Relaxed surfaces of TaGeNaBaO6 (F-43m)

Miller indices refer to the conventional cell with roughly a = 7.8 Å. A slab's termination, or an adsorbate's site, needn't be the most stable one. Unless it was free, the lattice is the bulk crystal's, which may come from another functional.

A (211) slab (7 Ba, 7 Ge, 7 Na, 42 O and 7 Ta atoms), relaxed in r2SCAN with the first 26 atoms held:
70
Lattice="5.5257 0 0 0 13.535 0 0 0 26.9965" pbc="T T F"
Na 0 1.128 11.903
O 2.763 1.15 11.872
Ta 0 4.512 11.903
Ba 0 7.895 11.903
O 2.763 7.874 11.934
Ge 0 11.279 11.903
O 1.408 5.661 12.716
O 4.118 5.661 12.716
O 1.355 12.385 12.685
O 4.171 12.385 12.685
Ta 2.763 0 13.498
O 0 3.362 13.529
Ba 2.763 3.384 13.498
Ge 2.763 6.768 13.498
O 0 10.173 13.468
Na 2.763 10.151 13.498
O 1.355 1.15 14.311
O 4.171 1.15 14.311
O 1.408 7.874 14.28
O 4.118 7.874 14.28
Ge 0 2.256 15.093
Na 0 5.64 15.093
O 2.763 5.661 15.063
Ta 0 9.023 15.093
Ba 0 12.407 15.093
O 2.763 12.385 15.124
O 0.009 6.132 7.454
O 5.381 12.754 7.491
Na 5.02 10.48 8.012
Ba 0.014 3.772 8.265
O 2.753 3.712 8.826
O 2.84 10.307 8.776
Ge 0.022 6.952 8.917
Ta 5.505 0.228 8.963
O 1.496 1.27 9.235
O 4.059 1.324 9.342
O 1.416 7.89 9.434
O 4.195 7.95 9.427
Ge 2.759 2.557 10.152
O 0.004 5.656 10.218
Ta 2.765 9.137 10.186
Ba 2.751 12.431 10.295
Na 2.774 5.721 10.358
O 5.524 12.545 10.381
O 1.339 3.325 11.081
O 4.135 3.38 11.103
O 1.35 10.25 11.092
O 4.178 10.249 11.127
O 4.172 3.302 15.864
O 1.298 3.356 15.867
O 1.396 10.162 15.897
O 4.138 10.176 15.856
Na 2.779 1.134 16.522
Ta 2.757 4.347 16.737
O 5.518 7.77 16.677
O 0.027 1.232 16.774
Ba 2.744 7.917 16.843
Ge 2.774 11.137 16.821
O 4.178 5.501 17.589
O 1.509 12.404 17.567
O 4.071 12.425 17.56
O 1.373 5.551 17.667
Ge 5.507 6.592 18.027
Ta 0.031 13.397 18.069
O 2.745 3.15 18.162
O 2.868 10.057 18.193
Ba 0 3.266 18.706
Na 4.917 9.596 19.064
O 5.364 7.425 19.467
O 0.016 0.801 19.604

A (110) slab (4 Ba, 4 Ge, 4 Na, 24 O and 4 Ta atoms), relaxed in r2SCAN:
40
Lattice="5.5257 0 0 0 7.8145 0 0 0 26.9044" pbc="T T F"
O 1.394 0.046 7.945
O 4.132 0.046 7.945
O 0 5.334 8.611
Ba 2.763 5.919 8.743
Ta 0 0.284 9.044
O 0 2.242 9.117
Na 2.763 1.544 9.204
Ge 0 3.949 9.606
O 1.412 3.977 10.638
O 4.114 3.977 10.638
O 1.38 7.753 10.685
O 4.145 7.753 10.685
Ge 2.763 7.773 11.928
O 2.763 1.918 12.01
Na 0 6.094 12.048
Ba 0 1.906 12.071
Ta 2.763 3.931 12.144
O 2.763 5.885 12.111
O 1.407 7.797 13.424
O 4.119 7.797 13.424
O 1.356 3.89 13.48
O 4.17 3.89 13.48
Ta 0 0.024 14.76
O 0 1.978 14.794
Ba 2.763 5.813 14.833
Na 2.763 2.187 14.857
O 0 5.825 14.894
Ge 0 3.866 14.976
O 1.382 3.846 16.22
O 4.143 3.846 16.22
O 1.351 0.07 16.266
O 4.174 0.07 16.266
Ge 2.763 0.041 17.298
Na 0 5.451 17.701
O 2.763 6.15 17.787
Ta 2.763 4.191 17.86
Ba 0 2.012 18.162
O 2.763 1.426 18.294
O 1.369 3.954 18.96
O 4.157 3.954 18.96

A (211) slab (7 Ba, 7 Ge, 7 Na, 42 O and 7 Ta atoms), relaxed in r2SCAN with the first 30 atoms held:
70
Lattice="5.5257 0 0 0 13.535 0 0 0 27.8093" pbc="T T F"
Ge 0 2.256 11.903
Na 0 5.64 11.903
O 2.763 5.661 11.872
Ta 0 9.023 11.903
Ba 0 12.407 11.903
O 2.763 12.385 11.934
O 1.355 3.362 12.685
O 4.171 3.362 12.685
O 1.408 10.173 12.716
O 4.118 10.173 12.716
O 0 1.15 13.468
Na 2.763 1.128 13.498
Ta 2.763 4.512 13.498
O 0 7.874 13.529
Ba 2.763 7.895 13.498
Ge 2.763 11.279 13.498
O 1.355 5.661 14.311
O 4.171 5.661 14.311
O 1.408 12.385 14.28
O 4.118 12.385 14.28
Ta 0 0 15.093
Ba 0 3.384 15.093
O 2.763 3.362 15.124
Ge 0 6.768 15.093
Na 0 10.151 15.093
O 2.763 10.173 15.063
O 1.408 1.15 15.906
O 4.118 1.15 15.906
O 1.355 7.874 15.876
O 4.171 7.874 15.876
O 0.729 4.208 7.236
O 4.797 4.208 7.236
Na 0 0.196 8.299
O 2.763 1.232 8.676
Ta 0 5.09 8.854
O 1.521 6.058 9.349
O 4.004 6.058 9.349
O 1.398 12.454 9.511
O 4.127 12.454 9.511
Ba 2.763 3.346 10.018
Ta 2.763 0.019 10.097
O 0 3.814 10.171
Na 2.763 10.445 10.283
O 0 10.105 10.408
Ge 2.763 6.831 10.492
O 1.333 1.337 11.08
O 4.193 1.337 11.08
O 1.452 7.879 11.124
O 4.074 7.879 11.124
Na 2.763 5.533 16.647
Ta 2.763 8.998 16.646
Ge 2.763 2.249 16.706
O 0 5.731 16.688
O 0 12.452 16.802
Ba 2.763 12.496 16.84
O 1.43 3.415 17.431
O 4.096 3.415 17.431
O 1.352 10.139 17.486
O 4.174 10.139 17.486
Na 0 1.294 18.041
O 2.763 1.223 18.224
Ge 0 11.192 18.218
Ba 0 7.825 18.319
O 2.763 7.79 18.266
Ta 0 4.397 18.355
O 1.407 5.558 19.187
O 4.119 5.558 19.187
O 0 3.128 19.737
Ge 2.763 6.652 19.788
Ba 2.763 3.061 19.889

A (100) slab (3 Ba, 3 Ge, 3 Na, 18 O and 3 Ta atoms), relaxed in r2SCAN with the first 10 atoms held:
30
Lattice="5.5257 0 0 0 5.5257 0 0 0 25.6056" pbc="T T F"
Ba 2.763 0 11.845
Na 0 2.763 11.845
O 2.763 2.763 11.807
O 0 0 11.882
Ge 0 0 13.798
O 1.355 1.355 13.798
O 4.171 1.355 13.798
Ta 2.763 2.763 13.798
O 1.355 4.171 13.798
O 4.171 4.171 13.798
Ba 0 2.763 7.766
O 0 0 7.9
O 2.763 2.763 7.912
Na 2.763 0 8.219
Ge 2.763 2.763 9.707
Ta 0 0 9.782
O 1.404 1.414 9.874
O 4.122 1.414 9.874
O 1.404 4.112 9.874
O 4.122 4.112 9.874
Na 2.763 0 15.738
O 0 0 15.841
Ba 0 2.763 15.78
O 2.763 2.763 15.858
Ta 0 0 17.701
Ge 2.763 2.763 17.651
O 1.403 1.41 17.866
O 4.123 1.41 17.866
O 1.403 4.115 17.866
O 4.123 4.115 17.866

A (210) slab (6 Ba, 6 Ge, 6 Na, 36 O and 6 Ta atoms), relaxed in r2SCAN with the first 30 atoms held:
60
Lattice="7.8145 0 0 -3.9072 8.7368 0 0 0 27.2082" pbc="T T F"
O 0 3.528 11.428
O 3.907 3.461 11.395
Ba -1.954 7.863 11.412
Na 1.954 7.863 11.412
O 0 0.857 12.319
O 3.907 0.89 12.252
O -1.916 5.242 12.285
Ge 0 5.242 12.285
O 1.916 5.242 12.285
Ta 3.907 5.242 12.285
O 0 6.956 13.142
Na 1.954 2.621 13.159
Ba 5.861 2.621 13.159
O 3.907 7.023 13.176
Ge 0 0 14.033
O 1.916 0 14.033
Ta 3.907 0 14.033
O 5.898 0 14.033
O 0 4.385 13.999
O 3.907 4.352 14.066
O 0 1.714 14.889
O 3.907 1.781 14.923
Na -1.954 6.116 14.906
Ba 1.954 6.116 14.906
O 3.907 7.88 15.746
Ta 0 3.495 15.78
O 1.991 3.495 15.78
Ge 3.907 3.495 15.78
O 5.823 3.495 15.78
O 0 7.846 15.813
O 0.624 6.402 7.58
O 3.263 6.174 7.759
O -2.034 7.075 8.635
O -0.065 2.799 8.853
Ge 4.01 7.089 8.925
Ta -0.201 7.21 8.896
Ba 1.945 4.363 9.002
O 4.091 0.216 9.543
O 3.746 8.672 9.637
Na -1.828 4.244 9.877
O 2.1 1.791 10.342
Ta -0.065 1.84 10.388
O 0.089 6.105 10.412
O 3.954 6.088 10.449
O 5.75 1.91 10.485
Ge 3.913 1.727 10.689
O 3.959 5.283 16.543
O -0.157 5.313 16.578
Na 6.132 1.026 16.71
Ba 1.897 0.942 17.026
Ge -0.042 6.884 17.3
O 3.905 2.708 17.452
O 0.053 2.849 17.55
O 1.657 6.923 17.747
Ta 3.626 6.974 17.761
Na 2.196 4.226 18.132
O -1.465 7.169 18.181
O 3.841 8.655 18.384
Ba 5.687 4.188 18.488
O 3.825 5.84 19.174
